Relaxed structures from a DFT study of these cases:
- MoO2Cl2 adsorbed on a full inhibitor layer of pivalic acid (bound by tBuCOOH + OH* → C5H9O2* + H2O; 2.8 per nm²) on amorphous SiO2 with 4.1 OH per nm²
- the reaction O-H* + MoO2Cl2 → O-MoO2Cl* + HCl at a full inhibitor layer of pivalic acid (bound by tBuCOOH + OH* → C5H9O2* + H2O; 2.8 per nm²) on amorphous SiO2 with 4.1 OH per nm²
- the reaction [C5H9O2]* + MoO2Cl2 → Cl* + [C5H9O2]MoO2Cl at a full inhibitor layer of pivalic acid (bound by tBuCOOH + OH* → C5H9O2* + H2O; 2.8 per nm²) on amorphous SiO2 with 4.1 OH per nm²
- MoO2Cl2 adsorbed on a full inhibitor layer of pivalic acid (bound by tBuCOOH + OH* → C5H9O2* + H2O; 2.8 per nm²), less one molecule per cell, on amorphous SiO2 with 4.1 OH per nm²
- the reaction O-H* + MoO2Cl2 → O-MoO2Cl* + HCl at a full inhibitor layer of pivalic acid (bound by tBuCOOH + OH* → C5H9O2* + H2O; 2.8 per nm²), less one molecule per cell, on amorphous SiO2 with 4.1 OH per nm²
- the reaction [C5H9O2]* + MoO2Cl2 → Cl* + [C5H9O2]MoO2Cl at a full inhibitor layer of pivalic acid (bound by tBuCOOH + OH* → C5H9O2* + H2O; 2.8 per nm²), less one molecule per cell, on amorphous SiO2 with 4.1 OH per nm²

They can include metastable forms and reference structures, such as a clean host or a free molecule. Learned potentials proposed many of the starting structures, and made any amorphous part.

A slab (C20Cl2H44MoO66Si29), relaxed in r2SCAN+rVV10 with the first 34 atoms held:
162
Lattice="12.0481 0 0 -0.1842 12.0409 0 0 0 27.5" pbc="T T F"
H 6.495 8.504 6
H 1.397 2.37 6.221
H 5.891 4.253 6.189
H 11.44 11.547 6.235
O 0.269 11.591 6.618
O 0.771 2.226 6.933
O 8.161 3.645 7.092
H 10.633 4.226 7.212
Si 6.606 3.958 7.436
Si 6.571 8.685 7.449
Si 0.771 0.764 7.654
O 7.192 10.182 7.743
H 2.94 4.14 7.884
Si 9.444 3.98 8.027
O 5.941 2.668 8.148
O 7.549 7.546 8.092
O 5.076 8.57 8.086
O 2.237 0.405 8.21
O 6.488 5.182 8.481
O 9.145 0.083 8.704
O 11.695 0.874 8.784
O 9.067 5.368 8.81
O 3.884 10.753 8.875
O 9.703 2.679 8.951
Si 7.654 6.183 8.968
Si 7.948 10.878 9
Si 3.326 0.06 9.347
Si 10.2 1.178 9.301
Si 4.285 9.267 9.312
O 8.806 9.659 9.647
O 2.968 8.441 9.835
O 6.863 11.426 10.101
O 5.329 9.28 10.562
O 2.308 11.819 10.685
Si 3.009 4.296 9.333
O 3.002 5.891 9.474
O 4.474 1.163 9.657
Si 5.361 2.515 9.664
O 4.382 3.748 9.988
O 1.803 3.591 10.158
O 7.304 6.453 10.517
Si 2.839 7.025 10.583
O 6.534 2.622 10.797
O 10.335 1.104 10.905
Si 9.181 9.473 11.221
O 1.398 6.785 11.297
O 10.66 10.004 11.491
O 11.735 3.278 11.569
O 4.124 7.038 11.589
Si 1.307 3.311 11.679
O 8.998 7.96 11.742
Si 7.086 11.493 11.706
O 9.043 3.17 11.791
Si 10.461 2.361 11.931
Si 4.972 8.399 11.921
Si 7.604 2.44 12
Si 7.662 7.067 11.958
Si 1.99 0.289 12.129
O 7.944 0.862 12.077
O 8.143 10.348 12.106
O 1.966 1.923 12.225
O 0.29 11.834 12.263
O 6.406 7.943 12.522
O 1.715 4.573 12.648
O 5.829 11.341 12.709
Si 1.176 6.109 12.765
Si 11.43 10.621 12.772
O 4.012 9.253 12.894
O 7.979 5.905 13.025
O 2.748 11.595 13.216
O 0.29 9.384 13.278
O 10.752 1.806 13.415
O 11.721 6.083 13.401
O 7.08 2.794 13.503
O 1.922 7.193 13.729
O 10.331 11.228 13.832
Si 3.355 10.293 13.96
Si 1.152 8.51 14.329
H 4.624 7.063 14.44
H 7.912 10.24 14.392
Si 5.92 11.308 14.363
Si 10.293 0.676 14.459
Si 8.58 5.698 14.504
O 9.26 4.253 14.635
H 5.082 5.36 14.628
Si 7.387 1.87 14.812
O 9.677 6.85 14.837
O 6.214 0.78 14.908
O 8.768 1.026 14.856
Si 11.264 6.568 14.9
O 2.301 9.479 14.892
O 7.081 10.319 14.87
O 4.526 10.767 14.949
C 4.596 6.207 15.113
O 0.745 11.941 15.113
H 3.552 5.954 15.291
O 0.052 7.894 15.357
H 9.426 3.941 15.56
O 7.312 5.805 15.56
O 11.101 0.824 15.895
C 0.33 0.391 16.04
O 11.568 5.464 16.068
O 7.274 2.75 16.189
C 6.724 6.771 16.259
C 5.245 6.548 16.459
H 4.788 8.676 16.469
H 2.919 0.925 16.724
O 7.375 7.707 16.699
Cl 9.588 9.645 16.654
O 1.625 5.308 16.804
H 5.53 4.446 16.952
C 0.482 5.593 17.039
O 9.213 3.359 17.111
H 3.511 7.623 17.091
C 4.59 7.784 17.064
H 2.392 11.275 17.09
C 8.115 2.854 17.237
H 1.167 2.725 17.27
C 2.387 0.26 17.408
C 0.891 0.568 17.432
C 5.092 5.337 17.4
H 4.025 5.164 17.549
H 6.048 1.008 17.73
H 10.261 7.139 17.686
C 0.645 2.004 17.903
H 11.63 2.248 17.899
H 0.567 8.153 17.888
H 8.555 0.382 17.973
O 6.697 10.227 18.034
H 0.152 10.59 18.045
H 4.936 7.968 18.081
H 9.963 5.471 18.197
H 5.486 2.603 18.252
Mo 8.015 9.223 18.287
H 2.8 0.394 18.41
H 5.558 5.527 18.368
C -0.009 6.106 18.388
C 10.539 6.372 18.413
C -0.02 11.62 18.36
H 10.953 11.795 18.376
C 6.177 1.79 18.479
C 7.622 2.276 18.547
H 1.835 7.222 18.709
C 0.762 7.41 18.663
C 8.561 1.083 18.811
H 1.027 2.111 18.92
H 9.584 1.427 18.968
H 11.807 4.165 19.347
H 5.903 1.371 19.449
H 1.411 4.808 19.407
H 10.256 6.729 19.405
H 0.367 11.738 19.374
H 7.149 4.186 19.492
C 0.354 5.072 19.461
O 8.866 9.982 19.525
C 7.802 3.326 19.649
Cl 7.368 7.411 19.587
H 0.436 7.819 19.621
H 8.225 0.545 19.698
H 8.833 3.679 19.687
H 0.147 5.495 20.446
H 7.552 2.878 20.612

A slab (C20Cl2H44MoO66Si29), relaxed in r2SCAN+rVV10 with the first 34 atoms held:
162
Lattice="12.0481 0 0 -0.1842 12.0409 0 0 0 27.5" pbc="T T F"
H 6.495 8.504 6
H 1.397 2.37 6.221
H 5.891 4.253 6.189
H 11.44 11.547 6.235
O 0.269 11.591 6.618
O 0.771 2.226 6.933
O 8.161 3.645 7.092
H 10.633 4.226 7.212
Si 6.606 3.958 7.436
Si 6.571 8.685 7.449
Si 0.771 0.764 7.654
O 7.192 10.182 7.743
H 2.94 4.14 7.884
Si 9.444 3.98 8.027
O 5.941 2.668 8.148
O 7.549 7.546 8.092
O 5.076 8.57 8.086
O 2.237 0.405 8.21
O 6.488 5.182 8.481
O 9.145 0.083 8.704
O 11.695 0.874 8.784
O 9.067 5.368 8.81
O 3.884 10.753 8.875
O 9.703 2.679 8.951
Si 7.654 6.183 8.968
Si 7.948 10.878 9
Si 3.326 0.06 9.347
Si 10.2 1.178 9.301
Si 4.285 9.267 9.312
O 8.806 9.659 9.647
O 2.968 8.441 9.835
O 6.863 11.426 10.101
O 5.329 9.28 10.562
O 2.308 11.819 10.685
Si 3.005 4.295 9.331
O 3.001 5.89 9.472
O 4.475 1.161 9.658
Si 5.357 2.517 9.66
O 4.377 3.746 9.989
O 1.795 3.576 10.137
O 7.299 6.467 10.509
Si 2.839 7.022 10.583
O 6.545 2.626 10.772
O 10.333 1.105 10.909
Si 9.19 9.491 11.22
O 1.405 6.777 11.302
O 10.659 10.041 11.515
O 11.743 3.27 11.576
O 4.134 7.033 11.579
Si 1.317 3.309 11.668
O 9.009 7.978 11.732
Si 7.085 11.498 11.703
O 9.044 3.171 11.801
Si 10.463 2.363 11.939
Si 7.678 7.076 11.942
Si 4.978 8.391 11.92
Si 7.596 2.454 11.99
Si 2.004 0.29 12.138
O 7.924 0.872 12.088
O 8.151 10.361 12.111
O 1.979 1.921 12.212
O 0.308 11.833 12.331
O 6.417 7.937 12.524
O 1.747 4.569 12.616
O 5.828 11.308 12.698
Si 1.212 6.099 12.783
Si 11.409 10.642 12.816
O 4.018 9.242 12.896
O 8.056 5.9 12.97
O 2.765 11.597 13.226
O 10.738 1.832 13.437
O 11.749 6.076 13.406
O 0.217 9.39 13.368
O 7.028 2.832 13.466
O 1.96 7.234 13.69
O 10.324 11.277 13.881
Si 3.369 10.287 13.959
Si 1.158 8.497 14.341
H 7.872 10.208 14.256
Si 5.928 11.31 14.348
Si 10.239 0.732 14.495
Si 8.559 5.783 14.491
Si 7.306 1.926 14.79
O 9.096 4.303 14.781
O 9.712 6.873 14.841
O 6.17 0.794 14.857
O 8.718 1.138 14.866
Si 11.29 6.536 14.911
O 2.289 9.503 14.888
O 7.159 10.406 14.873
O 4.551 10.74 14.948
H 4.834 5.542 15.223
O 0.984 0.19 15.35
O 7.176 6.161 15.336
H 5.153 7.978 15.283
O 0.119 7.821 15.396
O 1.563 5.009 15.524
H 9.201 4.055 15.733
O 10.966 0.777 15.975
O 7.058 2.805 16.147
O 11.484 5.386 16.083
C 0.143 0.226 16.213
C 4.749 5.513 16.308
C 0.686 4.939 16.355
C 5.053 7.985 16.369
H 5.083 4.532 16.65
H 3.695 5.626 16.551
C 6.994 6.518 16.591
H 3.997 8.11 16.615
H 11.612 9.694 16.704
H 5.607 8.836 16.763
C 5.54 6.651 16.964
H 1.942 10.618 17.107
H 1.627 2.499 17.16
C 7.785 2.913 17.283
O 8.843 3.502 17.284
H 2.889 3.709 17.334
O 7.968 6.709 17.314
H 6.882 0.344 17.407
H 10.229 10.58 17.37
C 11.287 10.351 17.51
C 0.082 11.637 17.588
H 5.159 2.163 17.687
H 11.208 3.141 17.848
C 1.954 3.351 17.759
C 0.891 4.452 17.774
H 2.348 0.151 17.871
C 1.543 11.294 17.863
H 8.495 0.504 18.124
H 2.289 6.106 18.068
C 7.435 0.722 18.268
O 10.394 7.199 18.298
C 11.642 3.967 18.409
Cl 7.73 9.425 18.383
H 11.399 9.806 18.449
H 10.747 0.827 18.475
C 7.189 2.228 18.49
H 10.903 4.764 18.456
C 1.408 5.68 18.549
C 5.37 6.64 18.481
C 5.681 2.478 18.591
H 0.639 6.45 18.617
C 11.754 0.479 18.703
H 4.307 6.629 18.721
H 2.142 3.01 18.78
H 5.46 3.531 18.773
H 1.619 10.813 18.84
H 0.339 1.346 18.881
H 5.833 5.762 18.933
H 5.805 7.526 18.94
Mo 8.974 7.599 19.111
H 7.098 0.18 19.152
H 5.287 1.904 19.432
H 11.846 3.624 19.426
H 1.685 5.367 19.558
H 11.528 11.933 19.624
H 8.976 2.485 19.696
C 7.909 2.7 19.749
H 7.794 3.776 19.893
O 8.364 6.244 19.909
H 7.494 2.184 20.616
Cl 9.796 8.785 20.877

A slab (C20Cl2H44MoO66Si29), relaxed in r2SCAN+rVV10 with the first 34 atoms held:
162
Lattice="12.0481 0 0 -0.1842 12.0409 0 0 0 27.5" pbc="T T F"
H 6.495 8.504 6
H 1.397 2.37 6.221
H 5.891 4.253 6.189
H 11.44 11.547 6.235
O 0.269 11.591 6.618
O 0.771 2.226 6.933
O 8.161 3.645 7.092
H 10.633 4.226 7.212
Si 6.606 3.958 7.436
Si 6.571 8.685 7.449
Si 0.771 0.764 7.654
O 7.192 10.182 7.743
H 2.94 4.14 7.884
Si 9.444 3.98 8.027
O 5.941 2.668 8.148
O 7.549 7.546 8.092
O 5.076 8.57 8.086
O 2.237 0.405 8.21
O 6.488 5.182 8.481
O 9.145 0.083 8.704
O 11.695 0.874 8.784
O 9.067 5.368 8.81
O 3.884 10.753 8.875
O 9.703 2.679 8.951
Si 7.654 6.183 8.968
Si 7.948 10.878 9
Si 3.326 0.06 9.347
Si 10.2 1.178 9.301
Si 4.285 9.267 9.312
O 8.806 9.659 9.647
O 2.968 8.441 9.835
O 6.863 11.426 10.101
O 5.329 9.28 10.562
O 2.308 11.819 10.685
Si 3.008 4.301 9.332
O 2.997 5.896 9.476
O 4.472 1.165 9.658
Si 5.357 2.517 9.661
O 4.382 3.751 9.988
O 1.802 3.589 10.15
O 7.309 6.454 10.519
Si 2.833 7.026 10.588
O 6.54 2.626 10.779
O 10.341 1.113 10.906
Si 9.189 9.482 11.221
O 1.394 6.774 11.307
O 10.664 10.024 11.503
O 11.743 3.293 11.57
O 4.121 7.039 11.591
Si 1.316 3.317 11.676
O 9.01 7.966 11.735
Si 7.093 11.493 11.706
O 9.043 3.181 11.782
Si 10.464 2.379 11.923
Si 4.972 8.398 11.92
Si 7.604 2.449 11.984
Si 7.673 7.074 11.956
Si 1.994 0.293 12.132
O 7.94 0.87 12.073
O 8.153 10.355 12.105
O 1.97 1.926 12.219
O 0.295 11.841 12.295
O 6.409 7.941 12.519
O 1.747 4.571 12.643
O 5.844 11.323 12.716
Si 1.203 6.104 12.788
Si 11.418 10.637 12.798
O 4.008 9.271 12.872
O 8.014 5.916 13.022
O 2.755 11.612 13.228
O 0.254 9.392 13.322
O 10.744 1.837 13.415
O 7.059 2.816 13.474
O 11.771 6.032 13.475
O 1.942 7.226 13.708
O 10.305 11.263 13.842
Si 3.362 10.298 13.953
Si 1.159 8.519 14.339
Si 5.929 11.305 14.367
Si 10.268 0.717 14.458
Si 8.59 5.744 14.515
H 7.979 10.344 14.586
O 9.21 4.279 14.707
H 4.955 6.007 14.657
Si 7.347 1.9 14.789
O 9.715 6.87 14.84
H 4.786 7.769 14.807
O 6.192 0.789 14.879
O 8.742 1.074 14.854
O 2.31 9.492 14.887
O 7.081 10.334 14.93
O 4.539 10.749 14.948
Si 11.294 6.563 14.951
O 0.691 11.877 15.192
C 4.64 6.816 15.317
O 0.097 7.882 15.387
O 7.298 5.955 15.527
H 3.579 6.692 15.524
H 9.327 3.975 15.642
O 11.071 0.866 15.898
C 0.257 0.346 16.096
O 7.168 2.792 16.148
O 11.495 5.523 16.211
O 1.677 5.342 16.347
C 6.876 6.899 16.36
C 5.401 6.803 16.648
H 2.517 1.622 16.694
H 5.508 4.629 16.734
O 7.647 7.72 16.832
Cl 9.749 9.761 16.766
C 0.625 5.479 16.915
H 1.142 2.656 17.112
H 5.179 8.924 17.071
H 2.266 11.183 17.114
C 7.958 2.846 17.243
O 9.054 3.364 17.186
C 1.709 1.773 17.413
C 5.168 5.457 17.353
H 7.408 0.214 17.454
C 0.809 0.524 17.496
H 4.097 5.336 17.522
C 4.938 7.962 17.524
H 5.432 1.763 17.644
H 3.853 7.902 17.637
C 1.471 11.337 17.843
H 0.85 10.438 17.87
H 11.055 7.279 18.06
H 8.959 0.632 18.208
H 0.672 7.846 18.225
C 7.876 0.697 18.315
H 11.124 1.578 18.287
H 5.687 5.428 18.315
H 2.148 1.962 18.396
C 0.436 5.677 18.408
C 11.756 0.725 18.535
C 5.882 2.184 18.544
C 7.41 2.162 18.472
H 10.481 4.81 18.453
H 5.389 7.925 18.516
C -0.056 7.122 18.597
Mo 8.605 8.867 18.56
H 10.942 11.877 18.611
H 5.497 3.193 18.688
H 11.77 3.668 18.849
H 2.503 6.223 18.796
O 7.206 9.748 18.833
H 1.918 11.475 18.83
H 2.178 4.493 18.943
C 11.438 4.703 18.957
C 1.769 5.488 19.125
H 7.578 0.143 19.206
H 5.568 1.577 19.396
H 0.162 0.9 19.513
Cl 8.341 6.746 19.455
H 9.122 2.713 19.694
C 8.034 2.779 19.722
H 11.816 7.312 19.657
O 9.665 9.429 19.739
H 7.759 3.831 19.82
H 11.294 4.904 20.021
H 1.62 5.61 20.2
H 7.676 2.245 20.604

A slab (C20H44O64Si29), relaxed in r2SCAN+rVV10 with the first 34 atoms held:
157
Lattice="12.0481 0 0 -0.1842 12.0409 0 0 0 27.5" pbc="T T F"
H 6.495 8.504 6
H 1.397 2.37 6.221
H 5.891 4.253 6.189
H 11.44 11.547 6.235
O 0.269 11.591 6.618
O 0.771 2.226 6.933
O 8.161 3.645 7.092
H 10.633 4.226 7.212
Si 6.606 3.958 7.436
Si 6.571 8.685 7.449
Si 0.771 0.764 7.654
O 7.192 10.182 7.743
H 2.94 4.14 7.884
Si 9.444 3.98 8.027
O 5.941 2.668 8.148
O 7.549 7.546 8.092
O 5.076 8.57 8.086
O 2.237 0.405 8.21
O 6.488 5.182 8.481
O 9.145 0.083 8.704
O 11.695 0.874 8.784
O 9.067 5.368 8.81
O 3.884 10.753 8.875
O 9.703 2.679 8.951
Si 7.654 6.183 8.968
Si 7.948 10.878 9
Si 3.326 0.06 9.347
Si 10.2 1.178 9.301
Si 4.285 9.267 9.312
O 8.806 9.659 9.647
O 2.968 8.441 9.835
O 6.863 11.426 10.101
O 5.329 9.28 10.562
O 2.308 11.819 10.685
Si 3.007 4.303 9.335
O 2.987 5.897 9.484
O 4.471 1.166 9.659
Si 5.358 2.52 9.663
O 4.383 3.755 9.984
O 1.807 3.595 10.167
O 7.304 6.464 10.512
Si 2.836 7.03 10.598
O 6.535 2.628 10.791
O 10.338 1.105 10.903
Si 9.192 9.48 11.218
O 1.405 6.785 11.336
O 10.67 10.019 11.487
O 11.742 3.278 11.571
O 4.129 7.04 11.592
Si 1.313 3.316 11.688
O 9.008 7.97 11.737
Si 7.094 11.501 11.702
O 9.046 3.177 11.785
Si 10.462 2.367 11.923
Si 4.981 8.396 11.925
Si 7.606 2.45 11.992
Si 7.675 7.067 11.953
Si 2.006 0.293 12.135
O 7.949 0.871 12.064
O 8.152 10.355 12.107
O 1.98 1.928 12.231
O 0.302 11.852 12.288
O 6.42 7.946 12.52
O 1.713 4.57 12.671
O 5.84 11.345 12.71
Si 1.187 6.11 12.81
Si 11.448 10.623 12.772
O 4.026 9.258 12.895
O 8.028 5.894 12.988
O 0.329 9.391 13.247
O 2.768 11.604 13.226
O 10.745 1.808 13.407
O 7.073 2.798 13.491
O 11.735 6.078 13.464
O 1.938 7.197 13.764
O 10.338 11.22 13.832
Si 3.374 10.294 13.965
H 7.843 10.169 14.203
Si 1.165 8.525 14.333
Si 10.274 0.673 14.438
Si 5.937 11.323 14.36
Si 8.523 5.771 14.519
O 9.164 4.317 14.726
O 8.753 1.023 14.83
Si 7.38 1.885 14.804
O 9.655 6.905 14.846
O 6.204 0.793 14.915
Si 11.24 6.621 14.932
O 2.313 9.496 14.898
O 7.164 10.393 14.851
O 4.555 10.758 14.954
O 0.741 11.865 15.18
H 5.263 7.826 15.26
O 0.021 7.966 15.343
O 7.17 6.184 15.376
H 9.375 3.981 15.627
H 4.373 6.368 15.734
O 11.1 0.847 15.859
C 0.347 0.485 16.009
H 1.9 2.653 16.07
C 4.82 7.293 16.102
O 7.27 2.762 16.184
O 11.486 5.593 16.19
H 4.016 7.91 16.511
O 1.639 5.695 16.622
H 2.991 0.44 16.672
H 0.302 3.052 16.727
C 7.017 6.177 16.714
H 7.006 8.851 16.795
C 1.241 2.537 16.934
C 0.514 5.749 17.036
O 9.307 3.039 17.065
C 8.147 2.735 17.218
C 5.854 7.031 17.195
C 0.988 1.053 17.254
O 7.786 5.588 17.441
C 2.308 0.334 17.515
H 7.221 0.25 17.597
C 6.503 8.361 17.631
H 1.968 11.307 17.683
H 5.501 2.088 17.827
H 1.724 3.015 17.789
H 10.432 7.255 17.937
H 5.719 9.031 17.991
H 4.654 5.463 18.099
H -0.098 8.163 18.083
H 8.827 0.433 18.33
H 11.167 1.485 18.273
C 7.769 0.685 18.436
H 2.783 0.759 18.402
H 10.348 4.796 18.375
C 5.198 6.36 18.402
H 7.221 8.195 18.436
C 0.043 0.936 18.453
C 7.566 2.213 18.513
C 0.102 6.018 18.473
C 11.364 7.341 18.498
C 6.077 2.531 18.639
H 5.912 3.608 18.637
H 11.662 11.934 18.665
H 4.48 7.049 18.85
H 11.759 3.935 19
C 11.242 4.896 18.987
H 1.992 6.954 18.981
H 5.941 6.09 19.154
H 0.531 1.354 19.337
H 1.95 5.222 19.295
C 1.358 6.138 19.33
H 7.394 0.233 19.357
H 11.117 7.58 19.534
H 5.707 2.129 19.585
H 9.406 2.56 19.617
C 8.345 2.795 19.69
H 8.237 3.881 19.719
H 10.938 5.131 20.009
H 1.077 6.332 20.367
H 7.958 2.378 20.621

A slab (C20Cl2H44MoO66Si29), relaxed in r2SCAN+rVV10 with the first 34 atoms held:
162
Lattice="12.0481 0 0 -0.1842 12.0409 0 0 0 27.5" pbc="T T F"
H 6.495 8.504 6
H 1.397 2.37 6.221
H 5.891 4.253 6.189
H 11.44 11.547 6.235
O 0.269 11.591 6.618
O 0.771 2.226 6.933
O 8.161 3.645 7.092
H 10.633 4.226 7.212
Si 6.606 3.958 7.436
Si 6.571 8.685 7.449
Si 0.771 0.764 7.654
O 7.192 10.182 7.743
H 2.94 4.14 7.884
Si 9.444 3.98 8.027
O 5.941 2.668 8.148
O 7.549 7.546 8.092
O 5.076 8.57 8.086
O 2.237 0.405 8.21
O 6.488 5.182 8.481
O 9.145 0.083 8.704
O 11.695 0.874 8.784
O 9.067 5.368 8.81
O 3.884 10.753 8.875
O 9.703 2.679 8.951
Si 7.654 6.183 8.968
Si 7.948 10.878 9
Si 3.326 0.06 9.347
Si 10.2 1.178 9.301
Si 4.285 9.267 9.312
O 8.806 9.659 9.647
O 2.968 8.441 9.835
O 6.863 11.426 10.101
O 5.329 9.28 10.562
O 2.308 11.819 10.685
Si 3.01 4.295 9.328
O 3.022 5.891 9.467
O 4.476 1.161 9.659
Si 5.362 2.515 9.668
O 4.375 3.741 9.991
O 1.79 3.595 10.137
O 7.3 6.455 10.517
Si 2.848 7.023 10.574
O 6.521 2.634 10.816
O 10.335 1.106 10.905
Si 9.19 9.46 11.211
O 1.399 6.78 11.27
O 10.681 9.976 11.46
O 11.721 3.297 11.557
O 4.122 7.046 11.591
Si 1.293 3.317 11.657
O 9.002 7.951 11.737
Si 7.106 11.475 11.722
O 9.033 3.168 11.791
Si 10.454 2.37 11.924
Si 4.971 8.408 11.928
Si 7.593 2.442 12.018
Si 7.661 7.067 11.959
Si 1.972 0.296 12.114
O 7.926 0.865 12.074
O 8.185 10.354 12.096
O 1.934 1.925 12.205
O 0.284 11.807 12.246
O 6.402 7.937 12.525
O 1.731 4.568 12.623
Si 1.191 6.102 12.735
Si 11.437 10.588 12.743
O 5.901 11.275 12.787
O 4.011 9.264 12.899
O 7.982 5.902 13.021
O 2.731 11.61 13.191
O 0.231 9.333 13.305
O 10.773 1.8 13.401
O 11.734 6.075 13.36
O 7.098 2.798 13.533
O 1.95 7.18 13.697
O 10.344 11.214 13.818
H 4.621 5.935 13.873
Si 3.327 10.314 13.941
Si 1.154 8.471 14.321
Si 10.302 0.679 14.443
Si 5.896 11.33 14.438
Si 8.601 5.636 14.483
O 9.293 4.192 14.554
H 5.302 4.475 14.611
O 8.773 0.996 14.82
Si 7.412 1.871 14.845
C 4.634 5.32 14.775
O 6.202 0.821 14.931
H 3.624 4.941 14.942
Si 11.299 6.488 14.886
O 9.712 6.762 14.858
O 2.26 9.497 14.856
O 4.451 10.843 14.939
H 9.817 10.108 15.091
O 7.014 10.391 15.12
O 0.767 11.976 15.084
O 0.109 7.793 15.368
H 4.182 8.019 15.406
H 9.533 3.845 15.45
O 7.342 5.676 15.556
C 6.452 6.647 15.789
O 6.793 7.819 15.794
O 11.094 0.771 15.888
C 0.324 0.333 16.035
O 11.644 5.319 15.971
C 5.048 6.138 16.012
C 4.101 7.304 16.221
O 7.359 2.69 16.274
H 3.081 6.922 16.252
Cl 9.754 9.527 16.263
O 1.65 4.908 16.731
H 2.914 0.644 16.842
C 0.562 5.367 16.944
O 9.43 3.194 16.964
Mo 7.018 9.853 16.983
H 5.701 4.375 17.094
H 4.306 7.834 17.15
H 2.264 11.009 17.114
C 8.291 2.865 17.235
C 5.04 5.225 17.243
H 1.29 2.53 17.384
H 4.022 4.86 17.388
O 5.399 9.93 17.412
C 0.84 0.399 17.454
C 2.127 12.029 17.472
H 10.713 7.413 17.57
O 7.652 11.254 17.679
H 11.684 2.156 17.894
H 10.046 5.821 17.947
H 1.157 7.872 17.865
C 0.675 1.835 17.959
H -0.052 10.45 18.001
H 5.345 5.772 18.139
C 10.786 6.564 18.248
H 6.406 1.084 18.276
H 5.662 2.689 18.314
C 0.144 5.982 18.277
C -0.176 11.485 18.324
H 10.811 11.732 18.29
H 2.69 0.048 18.494
Cl 7.774 8.266 18.532
C 1.167 7.077 18.613
C 7.819 2.687 18.667
H 2.175 6.666 18.669
C 6.43 2.059 18.761
H 7.228 4.803 18.78
H 8.866 0.798 18.965
H 0.994 1.882 19.003
H 11.53 4.097 19.148
H 10.52 6.924 19.244
H 9.843 2.236 19.333
C 7.845 4.083 19.317
H 1.215 4.417 19.349
C 0.225 4.874 19.337
C 8.846 1.801 19.389
H 8.864 4.467 19.359
H 0.169 11.565 19.357
H 0.913 7.515 19.58
H 6.18 1.918 19.815
H 7.464 4.001 20.337
H 0.026 5.309 20.318
H 8.56 1.724 20.44
